Relaxed point defects in Pb5Zr2Ti3O15 (Pmm2)

Each is one defect in a periodic cell, named by the atoms that it adds and removes. Nearby atoms may have rearranged, and its site needn't be the most stable one. Unless it was free, the lattice is the bulk crystal's, which may come from another functional.

Zr in place of one O atom (O74Pb25Ti15Zr11, charge +4), loosely relaxed in r2SCAN:
125
Lattice="7.9721 0 -4.3555 3.986 0 8.711 3.986 -19.749 0" pbc="T T T"
O 11.98 -17.823 -2.927
O 9.998 -7.907 -2.889
O 7.972 -1.993 -2.873
O 10.234 -15.619 -2.779
O 7.989 -13.736 -2.804
O 7.961 -9.85 -2.837
O 7.975 -6.061 -2.794
O 5.845 -0.023 -2.756
O 10.075 -11.76 -2.729
Ti 9.963 -13.797 -2.594
Ti 9.938 -9.803 -2.573
Zr 9.982 -17.751 -2.501
Ti 5.989 -6.022 -2.412
Ti 10.002 -6.021 -2.433
Zr 5.98 -2.082 -2.411
O 10.113 -13.664 -0.793
Pb 4.275 -11.828 -0.771
O 10.008 -9.832 -0.78
O 6.056 -13.687 -0.651
O 6.038 -9.838 -0.663
O 10.006 -6.103 -0.655
O 5.993 -5.987 -0.648
O 6.072 -17.679 -0.487
O 9.983 -17.505 -0.497
O 2.033 -1.973 -0.46
O 9.987 -1.888 -0.451
O 5.99 -2.103 -0.443
Pb 8.073 -15.997 -0.283
Pb 8.35 -11.854 -0.306
Pb 8.163 -7.83 -0.174
Pb 3.986 -15.814 -0.122
Pb 11.782 -15.617 -0.074
Pb 3.976 -7.843 -0.105
Pb 3.871 -0.125 -0.066
Pb 4.027 -4.097 -0.029
Pb 7.907 -4.118 -0.01
Pb 7.992 -0.072 0.001
Pb 11.891 -11.8 0.602
O 4.02 -13.533 1.247
Ti 6.162 -13.83 1.448
O 3.965 -9.917 1.357
O 7.991 -17.649 1.491
O 11.945 -17.577 1.464
O 8.022 -13.634 1.503
O 8.027 -9.9 1.468
Ti 6.166 -9.76 1.455
O 9.952 -7.971 1.508
O 5.936 -7.902 1.457
O 3.981 -5.986 1.54
O 7.991 -6.035 1.54
O 10.018 -4.153 1.528
O 1.949 -4.134 1.542
O 6 -4.145 1.524
O 3.992 -2.081 1.523
O 7.983 -2.09 1.478
O 2.059 -0.019 1.531
O 10.039 -19.746 1.609
O 13.885 -19.737 1.607
O 5.861 -15.645 1.561
O 9.984 -15.572 1.585
O 9.93 -11.773 1.685
O 11.934 -13.682 1.789
O 11.932 -9.845 1.763
Zr 5.992 -17.713 1.923
Zr 9.972 -17.718 1.94
Zr 13.912 -17.677 1.918
Ti 5.984 -6.031 1.936
Ti 9.95 -6.032 1.944
Zr 1.992 -2.086 1.936
Zr 5.984 -2.058 1.932
Zr 9.971 -2.097 1.929
Ti 9.9 -13.773 2.095
Ti 9.921 -9.814 2.068
Zr 4.281 -11.768 2.23
O 5.779 -13.123 3.101
O 5.804 -10.407 3.125
O 9.968 -6.057 3.709
O 5.952 -6.045 3.706
O 9.87 -9.816 3.821
O 6.043 -17.791 3.898
O 10.023 -17.562 3.922
O 13.866 -17.576 3.907
O 13.926 -13.755 3.869
O 9.859 -13.746 3.86
O 6.091 -2.048 3.909
O 9.899 -2.022 3.9
Pb 11.903 -15.806 4.228
Pb 7.696 -11.803 4.159
Pb 3.964 -7.993 4.321
Pb 11.939 -7.867 4.276
Pb 4.006 -4.223 4.336
Pb 7.957 -4.131 4.333
Pb 7.972 -0.294 4.255
Pb 3.764 -0.046 4.304
Pb 7.989 -15.728 4.392
Pb 11.905 -11.808 4.367
Pb 7.975 -7.906 4.379
Pb 11.955 -4.163 4.351
O 7.964 -17.674 5.906
O 5.994 -15.551 5.898
O 9.841 -15.589 5.923
O 9.99 -11.77 5.945
O 5.964 -8.002 5.866
O 9.936 -7.938 5.861
O 3.977 -6.095 5.879
O 7.952 -6.043 5.921
O 5.911 -4.167 5.882
O 10.009 -4.156 5.863
O 7.978 -2.193 5.875
O 3.987 -1.962 5.869
O 11.98 -17.317 6.03
O 7.923 -13.623 6.033
O 5.958 -11.771 5.998
O 7.934 -9.87 5.997
O 6.184 -0.017 5.971
Zr 9.983 -17.761 6.232
Ti 10.014 -13.763 6.23
Ti 10.005 -9.834 6.235
Ti 5.959 -6.045 6.287
Zr 5.968 -2.077 6.266
Ti 6.002 -13.759 6.478
Ti 6.014 -9.827 6.463
O 5.946 -6.038 8.052
O 5.955 -9.82 8.2
Pb 4.051 -0.107 8.671

Zr in place of one O atom (O74Pb25Ti15Zr11, charge +6), loosely relaxed in r2SCAN:
125
Lattice="7.9721 0 -4.3555 3.986 0 8.711 3.986 -19.749 0" pbc="T T T"
O 10.09 -11.762 -3.275
O 11.99 -17.805 -2.916
O 7.975 -2.028 -2.852
Ti 9.894 -13.767 -2.804
O 8.017 -13.674 -2.8
O 7.99 -9.89 -2.818
Ti 9.845 -9.849 -2.809
O 10.111 -7.96 -2.785
O 8.006 -6.091 -2.768
O 6.037 -4.17 -2.799
O 5.911 -0.012 -2.77
O 10.256 -15.57 -2.677
Zr 9.983 -17.719 -2.472
Ti 5.991 -6.033 -2.37
Ti 9.992 -6.046 -2.39
Zr 5.984 -2.081 -2.386
O 10.42 -13.205 -1.106
O 10.416 -10.298 -1.117
Pb 3.915 -11.811 -0.764
O 6.113 -13.622 -0.619
O 6.129 -9.93 -0.632
O 9.981 -6.083 -0.614
O 6.041 -6.039 -0.603
O 6.069 -17.602 -0.477
O 9.962 -17.547 -0.474
Pb 8.415 -11.842 -0.365
O 2.045 -2.056 -0.418
O 6 -2.044 -0.416
O 9.999 -1.88 -0.433
Pb 8 -16.024 -0.296
Pb 3.941 -15.951 -0.196
Pb 8.062 -7.754 -0.164
Pb 11.781 -15.636 -0.068
Pb 3.931 -7.739 -0.147
Pb 3.982 -4.056 -0.001
Pb 7.92 -4.105 0.005
Pb 3.93 -0.122 -0.033
Pb 7.973 -0.117 -0.007
Pb 11.997 -11.791 0.757
O 4.194 -13.33 1.111
O 4.221 -10.209 1.098
O 8.007 -9.957 1.45
O 7.972 -17.65 1.485
O 11.93 -17.541 1.49
O 9.94 -15.532 1.531
Ti 6.076 -13.877 1.462
O 7.988 -13.556 1.475
Ti 6.093 -9.695 1.48
O 9.942 -8.007 1.453
O 7.982 -6.057 1.538
O 7.988 -2.061 1.502
O 2.054 -0.033 1.535
O 10.003 -19.732 1.627
O 5.963 -7.911 1.55
O 4.01 -5.977 1.575
O 1.979 -4.159 1.557
O 9.986 -4.164 1.551
O 6.031 -4.125 1.553
O 4 -2.09 1.553
O 5.902 -15.639 1.678
O 9.955 -11.767 1.719
O 9.946 -0.002 1.667
O 11.95 -9.797 1.826
Zr 9.955 -17.701 1.928
Zr 13.908 -17.707 1.896
O 11.944 -13.722 1.873
Ti 9.951 -6.044 1.922
Zr 1.993 -2.094 1.944
Zr 5.992 -17.751 1.964
Ti 5.967 -5.974 1.981
Zr 9.968 -2.105 1.973
Zr 5.993 -2.046 1.966
Ti 9.827 -13.753 2.103
Ti 9.861 -9.82 2.085
Zr 3.978 -11.765 2.43
O 5.734 -13.046 3.069
O 5.729 -10.41 3.117
O 9.975 -6.108 3.697
O 5.97 -5.994 3.744
O 14.014 -13.955 3.848
O 9.832 -9.79 3.834
O 6.043 -17.833 3.932
O 9.997 -17.531 3.924
O 13.927 -17.498 3.902
O 9.807 -13.736 3.862
O 6.088 -2.044 3.941
O 9.898 -2.047 3.94
Pb 7.644 -11.817 4.121
Pb 11.814 -15.827 4.207
Pb 11.834 -7.82 4.246
Pb 11.725 -11.828 4.3
Pb 3.936 -7.994 4.302
Pb 7.961 -0.292 4.304
Pb 3.774 -0.14 4.311
Pb 8.008 -15.736 4.383
Pb 8.009 -7.876 4.362
Pb 4.002 -4.19 4.366
Pb 7.969 -4.119 4.37
Pb 11.966 -4.147 4.383
Pb 11.968 -0.109 4.355
O 5.943 -15.57 5.786
O 5.962 -7.977 5.78
O 9.934 -15.556 5.946
O 9.978 -11.765 5.896
O 9.983 -7.958 5.905
O 3.973 -6.104 5.894
O 5.939 -4.173 5.92
O 7.979 -2.165 5.911
O 3.985 -2.031 5.883
O 7.965 -17.541 5.984
O 11.981 -17.381 5.996
O 7.913 -13.701 6.001
O 7.94 -9.803 6.031
O 7.981 -6.069 5.967
O 6.124 -0.02 6.003
O 6.035 -11.761 6.135
Zr 9.973 -17.76 6.239
Ti 9.926 -13.734 6.29
Ti 9.928 -9.866 6.294
Ti 5.955 -6.04 6.28
Zr 5.969 -2.081 6.314
Ti 6.003 -9.739 6.446
Ti 5.982 -13.851 6.452
O 5.982 -6.109 8.055
O 6.029 -9.615 8.187

Zr in place of one O atom (O74Pb25Ti15Zr11, charge +3, atomic moments summing to 0.9 μB), loosely relaxed in r2SCAN:
125
Lattice="7.9721 0 -4.3555 3.986 0 8.711 3.986 -19.749 0" pbc="T T T"
O 11.985 -17.779 -2.886
O 10.065 -15.654 -2.909
O 9.982 -7.884 -2.909
O 7.977 -2.038 -2.872
O 7.963 -13.739 -2.833
O 7.956 -9.854 -2.833
O 7.963 -6.032 -2.794
O 5.863 -0.024 -2.728
Ti 9.996 -13.772 -2.588
O 10.073 -11.788 -2.644
Ti 9.975 -9.808 -2.562
Zr 9.992 -17.745 -2.483
Ti 5.987 -6.021 -2.426
Ti 10.008 -6.025 -2.442
Zr 5.992 -2.078 -2.42
O 9.988 -13.816 -0.769
Pb 4.341 -11.813 -0.823
O 6.062 -13.702 -0.651
O 6.062 -9.828 -0.657
O 9.966 -9.768 -0.748
O 10.01 -6.113 -0.656
O 5.976 -5.98 -0.659
O 5.962 -17.842 -0.479
O 10.017 -17.441 -0.499
O 6.026 -2.132 -0.45
O 2.018 -1.925 -0.467
O 9.939 -1.977 -0.445
Pb 8.334 -11.807 -0.302
Pb 8.26 -15.782 -0.217
Pb 8.199 -7.841 -0.185
Pb 3.981 -15.813 -0.111
Pb 3.989 -7.82 -0.109
Pb 11.884 -15.646 -0.043
Pb 4.046 -4.097 -0.025
Pb 7.909 -4.103 -0.015
Pb 3.869 -0.085 -0.04
Pb 8.023 -0.121 -0.017
Pb 0.137 -0.034 -0.049
Pb 11.867 -11.796 0.56
O 3.983 -13.63 1.314
O 7.996 -17.664 1.436
Ti 6.162 -13.827 1.432
O 3.979 -9.888 1.351
Ti 6.157 -9.742 1.437
O 11.946 -17.567 1.482
O 5.88 -15.653 1.513
O 8.025 -13.651 1.499
O 8.027 -9.892 1.481
O 9.957 -7.967 1.536
O 5.94 -7.891 1.47
O 3.994 -5.981 1.54
O 1.968 -4.131 1.51
O 6.007 -4.142 1.534
O 3.994 -2.078 1.509
O 7.98 -2.078 1.488
O 13.893 -19.745 1.569
O 9.943 -15.57 1.579
O 7.994 -6.033 1.568
O 10.011 -4.154 1.555
O 2.048 -0.019 1.583
O 6.044 0.001 1.58
O 9.914 -11.778 1.674
O 11.914 -13.681 1.771
O 11.916 -9.872 1.751
Zr 6.015 -17.697 1.92
Zr 9.969 -17.724 1.928
Zr 13.923 -17.688 1.902
Zr 1.995 -2.089 1.946
Zr 5.982 -2.058 1.938
Zr 9.97 -2.09 1.935
Ti 5.991 -6.029 1.954
Ti 9.934 -6.028 1.971
Ti 9.926 -13.759 2.107
Ti 9.921 -9.811 2.08
Zr 4.302 -11.769 2.175
O 5.789 -13.122 3.1
O 5.802 -10.422 3.114
O 5.951 -6.053 3.725
O 9.943 -6.058 3.735
O 9.879 -9.827 3.837
O 6.036 -17.685 3.896
O 13.926 -17.658 3.886
O 9.908 -17.576 3.894
O 9.876 -13.738 3.87
O 13.907 -13.687 3.86
O 6.051 -2.058 3.906
O 9.878 -2.004 3.903
Pb 7.65 -11.805 4.115
Pb 12.001 -15.787 4.278
Pb 3.952 -7.978 4.334
Pb 11.965 -7.857 4.289
Pb 7.956 -4.123 4.338
Pb 8.025 -0.221 4.301
Pb 3.918 -0.03 4.346
Pb 8.026 -15.777 4.362
Pb 11.92 -11.807 4.361
Pb 7.962 -7.906 4.394
Pb 3.984 -4.2 4.352
Pb 11.966 -4.14 4.362
O 9.964 -4.147 5.846
O 3.979 -2.001 5.85
O 7.959 -17.684 5.874
O 11.968 -17.514 5.92
O 9.863 -15.62 5.931
O 5.972 -15.549 5.933
O 5.936 -11.775 5.946
O 5.943 -8.01 5.892
O 9.923 -7.928 5.863
O 3.971 -6.087 5.895
O 7.932 -6.049 5.912
O 5.916 -4.158 5.895
O 7.97 -2.129 5.881
O 6.03 -0.016 5.887
O 7.913 -13.633 6.047
O 9.977 -11.781 5.991
O 7.911 -9.879 6.021
Ti 10.039 -13.768 6.218
Ti 10.04 -9.827 6.218
Zr 9.982 -17.742 6.259
Ti 5.95 -6.042 6.288
Zr 5.969 -2.074 6.264
Ti 6.025 -13.743 6.469
Ti 6.017 -9.84 6.467
O 5.948 -6.037 8.055
O 5.937 -9.868 8.21

Zr in place of one O atom (O74Pb25Ti15Zr11, charge +5, atomic moments summing to 0.7 μB), loosely relaxed in r2SCAN:
125
Lattice="7.9721 0 -4.3555 3.986 0 8.711 3.986 -19.749 0" pbc="T T T"
O 10.063 -11.765 -3.225
O 11.986 -17.822 -2.93
O 7.973 -2.003 -2.863
Ti 9.958 -13.767 -2.753
O 8.017 -13.704 -2.792
O 7.993 -9.886 -2.815
Ti 9.91 -9.842 -2.758
O 10.071 -7.943 -2.782
O 7.995 -6.077 -2.776
O 6.037 -4.167 -2.835
O 5.853 -0.015 -2.756
O 10.294 -15.576 -2.657
Zr 9.981 -17.732 -2.5
Ti 5.995 -6.029 -2.388
Ti 9.997 -6.038 -2.391
Zr 5.979 -2.082 -2.405
O 10.388 -10.282 -1.052
O 10.412 -13.237 -1.046
Pb 3.996 -11.799 -0.716
O 6.084 -13.647 -0.623
O 6.081 -9.911 -0.648
O 9.991 -6.067 -0.618
O 6.028 -6.009 -0.622
O 6.071 -17.6 -0.489
O 9.984 -17.533 -0.491
O 5.967 -2.087 -0.436
O 2.039 -2.009 -0.445
O 10.019 -1.891 -0.442
Pb 8 -16.018 -0.312
Pb 8.386 -11.837 -0.307
Pb 3.996 -15.9 -0.156
Pb 11.771 -15.657 -0.11
Pb 3.975 -7.798 -0.12
Pb 8.049 -7.781 -0.139
Pb 3.908 -0.148 -0.058
Pb 4.003 -4.075 -0.01
Pb 7.906 -4.106 0.001
Pb 7.968 -0.03 0.009
Pb 11.979 -11.811 0.771
O 4.12 -13.389 1.16
O 4.076 -10.065 1.171
O 7.98 -17.628 1.485
O 11.933 -17.598 1.458
O 9.984 -15.542 1.547
Ti 6.085 -13.827 1.496
O 8 -13.594 1.497
O 8.017 -9.936 1.466
Ti 6.11 -9.773 1.497
O 9.942 -8.006 1.454
O 5.951 -7.915 1.466
O 7.987 -6.057 1.526
O 10.004 -4.161 1.547
O 1.962 -4.148 1.545
O 6.018 -4.139 1.54
O 3.994 -2.094 1.532
O 7.981 -2.073 1.486
O 2.066 -0.025 1.529
O 10.003 -19.735 1.613
O 13.901 -19.74 1.633
O 5.864 -15.626 1.632
O 3.993 -5.98 1.567
O 9.943 -11.77 1.72
O 11.941 -9.804 1.816
Zr 5.993 -17.729 1.941
Zr 9.955 -17.699 1.935
Zr 13.908 -17.691 1.916
O 11.943 -13.706 1.903
Ti 5.966 -6.015 1.949
Ti 9.961 -6.046 1.913
Zr 1.993 -2.091 1.942
Zr 5.988 -2.051 1.945
Zr 9.966 -2.101 1.944
Ti 9.846 -13.76 2.115
Ti 9.892 -9.82 2.093
Zr 4.042 -11.741 2.416
O 5.72 -13.089 3.129
O 5.695 -10.393 3.155
O 9.978 -6.102 3.685
O 5.953 -6.028 3.716
O 9.843 -9.786 3.842
O 6.021 -17.828 3.909
O 10.024 -17.548 3.927
O 13.884 -17.508 3.913
O 14.001 -13.954 3.862
O 9.794 -13.752 3.871
O 6.078 -2.039 3.923
O 9.901 -2.021 3.915
Pb 11.834 -15.791 4.222
Pb 7.727 -11.829 4.213
Pb 11.813 -11.819 4.335
Pb 3.953 -8.009 4.294
Pb 11.879 -7.84 4.268
Pb 4.005 -4.217 4.338
Pb 7.968 -4.136 4.347
Pb 7.972 -0.3 4.27
Pb 3.749 -0.105 4.298
Pb 7.993 -15.704 4.4
Pb 8.003 -7.888 4.363
Pb 11.971 -4.166 4.366
O 5.947 -15.576 5.814
O 5.961 -7.985 5.782
O 9.879 -15.56 5.942
O 9.967 -11.775 5.886
O 9.967 -7.948 5.902
O 3.974 -6.109 5.874
O 7.971 -6.053 5.941
O 5.918 -4.173 5.9
O 7.979 -2.199 5.877
O 3.987 -1.97 5.893
O 7.962 -17.607 5.957
O 11.982 -17.301 6.038
O 7.898 -13.673 5.992
O 7.938 -9.826 6.016
O 6.189 -0.015 6.005
Zr 9.98 -17.76 6.218
O 6.02 -11.762 6.168
Ti 9.984 -13.732 6.288
Ti 9.968 -9.861 6.275
Ti 5.957 -6.046 6.276
Zr 5.969 -2.081 6.28
Ti 5.984 -13.837 6.472
Ti 6.007 -9.757 6.45
O 5.95 -6.094 8.044
O 5.992 -9.625 8.185
Pb 4.041 -0.133 8.683

Zr in place of one Pb atom (O75Pb24Ti15Zr11, charge +2), loosely relaxed in r2SCAN:
125
Lattice="7.9721 0 -4.3555 3.986 0 8.711 3.986 -19.749 0" pbc="T T T"
O 10.047 -15.525 -2.852
O 10.081 -11.775 -2.917
O 10.002 -8.032 -2.864
O 11.938 -17.819 -2.81
O 7.994 -13.593 -2.751
O 7.967 -6.103 -2.807
O 6.024 -4.173 -2.825
O 7.969 -2.001 -2.846
O 9.859 -19.739 -2.697
O 7.983 -9.956 -2.746
Zr 9.962 -17.626 -2.43
Ti 9.888 -13.682 -2.364
Ti 9.902 -9.885 -2.359
Ti 5.958 -6.065 -2.373
Ti 9.975 -6.075 -2.426
Zr 5.981 -2.075 -2.404
O 5.436 -13.281 -0.797
O 5.472 -10.298 -0.784
O 9.944 -6.098 -0.664
O 9.947 -13.659 -0.603
O 9.959 -9.91 -0.605
O 5.999 -6.015 -0.615
O 9.894 -17.516 -0.456
O 2.085 -1.936 -0.45
O 6.037 -17.835 -0.441
O 6.025 -2.094 -0.437
O 9.955 -1.994 -0.444
Pb 3.942 -15.394 -0.103
Pb 11.966 -11.802 -0.078
Pb 3.944 -8.04 -0.067
Pb 8.099 -15.673 -0.018
Pb 12.05 -15.666 -0.013
Pb 7.973 -11.806 -0.003
Pb 8.026 -7.931 -0.017
Pb 7.941 -4.17 0.01
Pb 3.973 -4.124 0.009
Pb 3.818 -0.065 -0.019
Pb 7.993 -0.136 0.004
Zr 3.97 -11.772 0.241
O 5.825 -15.541 1.436
O 5.905 -8.003 1.43
O 13.952 -19.736 1.52
O 11.974 -17.623 1.491
O 9.982 -15.546 1.505
O 3.957 -13.539 1.481
O 5.833 -11.785 1.46
O 9.919 -11.781 1.522
O 3.964 -10.003 1.493
O 7.901 -9.908 1.536
O 9.956 -7.981 1.472
O 1.942 -4.167 1.545
O 6.012 -4.18 1.548
O 3.986 -2.16 1.534
O 7.974 -2.051 1.516
O 9.951 -19.743 1.643
O 7.971 -17.469 1.579
O 7.895 -13.664 1.573
O 12.007 -13.619 1.607
O 12 -9.914 1.603
O 7.977 -6.112 1.558
O 3.974 -6.041 1.562
O 9.965 -4.171 1.59
O 6.128 -19.732 1.7
Zr 9.975 -17.702 1.877
Zr 13.961 -17.655 1.936
Zr 5.953 -17.646 1.885
Ti 10.087 -13.701 1.923
Ti 5.988 -9.858 1.937
Ti 10.06 -9.875 1.899
Ti 5.943 -6.069 1.914
Zr 1.982 -2.069 1.934
Zr 5.968 -2.07 1.943
Zr 9.963 -2.089 1.947
Ti 5.991 -13.72 1.961
Ti 9.985 -6.067 1.951
O 5.912 -13.771 3.717
O 10.064 -13.749 3.695
O 5.946 -9.801 3.688
O 10.013 -9.82 3.659
O 5.947 -6.098 3.686
O 10.023 -6.138 3.719
O 13.946 -17.852 3.899
O 5.996 -17.476 3.872
O 10.013 -17.421 3.861
O 5.96 -2.168 3.913
O 9.929 -1.93 3.909
Pb 8.029 -11.797 4.047
Pb 7.986 -15.803 4.201
Pb 11.768 -15.679 4.318
Pb 11.982 -11.803 4.284
Pb 4.049 -7.954 4.346
Pb 7.974 -7.9 4.269
Pb 15.845 -19.693 4.357
Pb 11.864 -7.969 4.369
Pb 11.948 -4.203 4.383
Pb 4.047 -4.149 4.367
Pb 7.917 -4.11 4.384
Pb 3.911 -0.1 4.353
Pb 8.103 -0.004 4.351
O 7.993 -13.675 5.615
O 6.018 -11.773 5.588
O 9.963 -11.776 5.597
O 7.993 -9.894 5.636
O 7.984 -17.672 5.831
O 11.95 -17.592 5.846
O 10.007 -19.738 5.901
O 6.019 -8.003 5.939
O 9.966 -8.017 5.946
O 3.997 -6.089 5.935
O 5.959 -4.179 5.925
O 7.974 -2.155 5.87
O 3.984 -2.047 5.867
O 6 -15.54 6.045
O 9.988 -15.533 6.021
O 7.979 -6.051 5.953
Ti 6.12 -13.622 6.17
Ti 9.83 -13.625 6.196
Ti 6.104 -9.965 6.184
Ti 9.842 -9.966 6.215
Zr 9.965 -17.691 6.312
Zr 5.985 -2.042 6.284
Ti 5.981 -6.084 6.362
O 6.517 -13.266 7.893
O 6.486 -10.299 7.9
O 5.959 -6.056 8.119

Ti in place of one O atom (O74Pb25Ti16Zr10, charge +2), loosely relaxed in r2SCAN:
125
Lattice="7.9721 0 -4.3555 3.986 0 8.711 3.986 -19.749 0" pbc="T T T"
O 10.004 -15.593 -2.859
O 9.963 -11.751 -2.854
O 7.979 -9.842 -2.753
O 10.002 -7.969 -2.844
O 7.988 -6.106 -2.809
O 6.058 -4.196 -2.841
O 5.817 -0.021 -2.826
Zr 9.878 -17.715 -2.682
O 7.984 -1.798 -2.683
Ti 9.894 -13.684 -2.586
Zr 5.951 -2.158 -2.575
O 12.032 -17.755 -2.423
Ti 9.958 -9.867 -2.424
Ti 5.982 -6.089 -2.426
Ti 9.955 -6.079 -2.415
O 9.797 -13.703 -0.79
O 5.994 -6.058 -0.652
O 5.69 -17.715 -0.601
O 5.993 -13.723 -0.63
O 9.999 -9.884 -0.646
O 5.974 -9.827 -0.618
O 9.951 -6.067 -0.647
O 10.132 -17.669 -0.545
Ti 11.982 -17.578 -0.529
O 1.818 -2.059 -0.485
O 6.009 -2.02 -0.548
O 9.947 -1.924 -0.543
Pb 7.935 -0.664 -0.37
Pb 12.034 -14.756 -0.309
Pb 3.997 -15.393 -0.094
Pb 8.209 -15.447 -0.14
Pb 8.069 -11.745 -0.089
Pb 11.968 -11.607 -0.083
Pb 4.185 -0.194 -0.123
Pb 4.016 -11.709 -0.01
Pb 4.004 -7.995 -0.014
Pb 7.981 -8 -0.027
Pb 4.058 -4.271 -0.05
Pb 7.977 -4.294 -0.017
Zr 6.062 -17.684 1.343
O 12.047 -17.703 1.377
O 6.018 -15.605 1.449
O 8.045 -13.679 1.426
O 4.031 -2.165 1.354
O 2.224 -0.021 1.444
O 8.052 -17.635 1.472
O 6.028 -11.758 1.454
O 10.002 -11.79 1.5
O 5.985 -7.967 1.527
O 9.987 -7.973 1.515
O 1.957 -4.174 1.517
O 6.011 -4.177 1.513
O 9.924 -4.184 1.49
O 7.98 -2.108 1.492
O 10.005 -15.549 1.563
O 4.044 -13.7 1.622
O 4.009 -9.88 1.58
O 8.002 -9.862 1.578
O 11.973 -9.856 1.599
O 7.972 -6.085 1.566
O 3.997 -6.034 1.565
O 5.934 -0.019 1.559
O 14.092 -19.736 1.755
Ti 6.107 -13.68 1.766
Zr 2.04 -2.117 1.768
Zr 10.006 -17.684 1.917
Ti 6.009 -9.88 1.932
Ti 9.96 -6.07 1.945
Zr 10.004 -2.051 1.884
Zr 13.999 -17.644 2.038
Ti 9.963 -9.88 1.965
Ti 5.977 -6.077 1.961
Zr 5.977 -2.087 1.953
Ti 10.003 -13.684 2.059
O 11.968 -13.632 2.142
O 6.248 -13.69 3.549
O 5.989 -9.911 3.704
O 9.968 -9.88 3.727
O 10.01 -6.055 3.711
O 6.008 -6.048 3.728
O 9.765 -13.688 3.809
Pb 7.338 -19.385 3.935
O 10.1 -17.694 3.863
O 14.112 -13.664 3.899
O 6.094 -2.112 3.9
O 10.123 -2.055 3.884
O 14.13 -17.676 3.978
Pb 11.975 -4.338 4.227
Pb 11.893 -0.286 4.173
Pb 7.864 -15.457 4.305
Pb 11.803 -15.546 4.322
Pb 11.888 -11.719 4.324
Pb 3.979 -7.974 4.348
Pb 7.967 -8.016 4.344
Pb 11.947 -8.011 4.329
Pb 3.957 -4.2 4.344
Pb 7.874 -4.237 4.307
Pb 7.794 -0.196 4.299
Pb 7.91 -11.785 4.36
O 7.892 -17.614 5.691
O 11.922 -13.702 5.812
O 3.976 -2.312 5.85
O 7.952 -2.173 5.835
O 9.917 -15.58 5.85
O 5.958 -11.798 5.9
O 9.982 -11.767 5.916
O 5.985 -7.977 5.872
O 9.962 -7.981 5.851
O 7.995 -6.066 5.923
O 3.991 -6.032 5.919
O 6.019 -4.203 5.858
O 11.908 -17.52 5.968
O 5.993 -15.532 5.98
O 7.962 -13.666 6.002
O 7.965 -9.865 5.975
O 6.135 -0.032 5.975
Zr 9.883 -17.731 6.09
Zr 5.922 -2.084 6.222
Ti 9.898 -13.693 6.295
Ti 5.985 -9.879 6.345
Ti 9.954 -9.876 6.333
Ti 5.99 -6.077 6.296
Ti 5.914 -13.67 6.493
O 5.995 -9.861 8.105
O 5.963 -6.041 8.067
